Relaxed structures: Fm-3m NiSi2(111) on R-3c AlF3(10-11)

7 cells of NiSi2(111) on 4 of AlF3(10-11), with [12-3] along [1-210]; the film is strained by +0.7% and −4.6% in the plane and +1.7% along its normal. The learned potential PET-MAD placed the film on the substrate, for up to three pairs of terminations. DFT then relaxed up to 6 Å on each side of the interface, with the rest of the substrate held and the rest of the film rigid, and the same atoms of each slab alone.

The strained slab of Fm-3m NiSi2(111) alone (28 Ni and 56 Si atoms), relaxed in r2SCAN+rVV10:
84
Lattice="-9.5902 0 0 4.7951 -8.7683 0 0 0 24" pbc="T T F"
Si 0.458 -7.737 6.581
Si -5.707 -6.484 6.581
Si -2.282 -5.231 6.581
Si 1.143 -3.979 6.581
Si -5.022 -2.726 6.581
Si -1.597 -1.474 6.581
Si -7.762 -0.221 6.581
Ni 2.537 -8.172 7.318
Ni -3.629 -6.919 7.318
Ni -0.203 -5.667 7.318
Ni -6.368 -4.414 7.318
Ni -2.944 -3.162 7.318
Ni 0.482 -1.909 7.318
Ni -5.684 -0.656 7.318
Si 4.622 -8.61 8.069
Si -1.544 -7.357 8.069
Si 1.881 -6.104 8.069
Si -4.284 -4.852 8.069
Si -0.859 -3.599 8.069
Si -7.024 -2.346 8.069
Si -3.599 -1.094 8.069
Si 2.542 -8.17 9.604
Si -3.623 -6.917 9.604
Si -0.198 -5.664 9.604
Si -6.363 -4.412 9.604
Si -2.938 -3.159 9.604
Si 0.487 -1.907 9.604
Si -5.678 -0.654 9.604
Ni 4.627 -8.6 10.426
Ni -1.538 -7.348 10.426
Ni 1.887 -6.095 10.426
Ni -4.278 -4.843 10.426
Ni -0.853 -3.59 10.426
Ni -7.018 -2.337 10.426
Ni -3.593 -1.085 10.426
Si 0.551 -7.785 11.242
Si -5.614 -6.533 11.242
Si -2.189 -5.28 11.242
Si 1.236 -4.027 11.242
Si -4.929 -2.775 11.242
Si -1.504 -1.522 11.242
Si -7.669 -0.27 11.242
Si 4.647 -8.601 12.76
Si -1.519 -7.348 12.76
Si 1.907 -6.095 12.76
Si -4.258 -4.843 12.76
Si -0.834 -3.59 12.76
Si -6.999 -2.338 12.76
Si -3.574 -1.085 12.76
Ni 0.566 -7.787 13.553
Ni -5.599 -6.535 13.553
Ni -2.174 -5.282 13.553
Ni 1.251 -4.029 13.553
Ni -4.914 -2.777 13.553
Ni -1.489 -1.524 13.553
Ni -7.654 -0.272 13.553
Si 2.646 -8.226 14.386
Si -3.519 -6.973 14.386
Si -0.094 -5.721 14.386
Si -6.259 -4.468 14.386
Si -2.834 -3.215 14.386
Si 0.591 -1.963 14.386
Si -5.574 -0.71 14.386
Si 0.554 -7.777 15.919
Si -5.611 -6.524 15.919
Si -2.186 -5.271 15.919
Si 1.239 -4.019 15.919
Si -4.926 -2.766 15.919
Si -1.501 -1.514 15.919
Si -7.666 -0.261 15.919
Ni 2.64 -8.217 16.68
Ni -3.525 -6.964 16.68
Ni -0.1 -5.712 16.68
Ni -6.265 -4.459 16.68
Ni -2.84 -3.206 16.68
Ni 0.585 -1.954 16.68
Ni -5.58 -0.701 16.68
Si 4.721 -8.659 17.472
Si -1.445 -7.407 17.472
Si 1.98 -6.154 17.472
Si -4.185 -4.902 17.472
Si -0.76 -3.649 17.472
Si -6.925 -2.396 17.472
Si -3.5 -1.144 17.472
